Relaxed crystal structures

KAgMg2F6 (P4/mmm), relaxed in r2SCAN:
{"group": "P4/mmm", "cell": {"a": 3.946, "c": 7.889}, "sites": [["K", "1a", 0, 0, 0], ["Ag", "1b", 0, 0, 0.5], ["Mg", "2h", 0.5, 0.5, 0.2532], ["F", "1c", 0.5, 0.5, 0], ["F", "1d", 0.5, 0.5, 0.5], ["F", "4i", 0, 0.5, 0.2536]]}

Ba3MgTe2F4 (I-4m2), relaxed in r2SCAN:
{"group": "I-4m2", "cell": {"a": 4.43, "c": 26.271}, "sites": [["Ba", "2a", 0, 0, 0], ["Ba", "4e", 0, 0, 0.3855], ["Te", "4e", 0, 0, 0.1838], ["Mg", "2c", 0, 0.5, 0.25], ["F", "4f", 0, 0.5, 0.0583], ["F", "4f", 0, 0.5, 0.9428]]}

CuMgF5 (C2/c), relaxed in r2SCAN:
{"group": "C2/c", "cell": {"a": 8.18, "b": 7.241, "c": 7.43, "beta": 127.89}, "sites": [["Mg", "4a", 0, 0, 0], ["Cu", "4b", 0, 0.5, 0], ["F", "4e", 0, 0.0534, 0.25], ["F", "8f", 0.3117, 0.9698, 0.2032], ["F", "8f", 0.0302, 0.2695, 0.957]]}

AgMgF5 (P21/m), relaxed in r2SCAN:
{"group": "P2_1/m", "cell": {"a": 5.62, "b": 7.153, "c": 5.202, "beta": 106.95}, "sites": [["Mg", "2a", 0, 0, 0], ["Ag", "2e", 0.5798, 0.25, 0.2679], ["F", "2e", 0.9475, 0.25, 0.8672], ["F", "4f", 0.3369, 0.059, 0.2577], ["F", "4f", 0.8193, 0.0583, 0.2746]]}

AgMgF5 (C2/c), relaxed in r2SCAN:
{"group": "C2/c", "cell": {"a": 8.577, "b": 6.336, "c": 7.585, "beta": 114.96}, "sites": [["Ag", "4a", 0, 0, 0], ["Mg", "4e", 0, 0.524, 0.25], ["F", "4e", 0, 0.8685, 0.25], ["F", "8f", 0.9715, 0.3167, 0.0433], ["F", "8f", 0.2561, 0.0586, 0.1494]]}
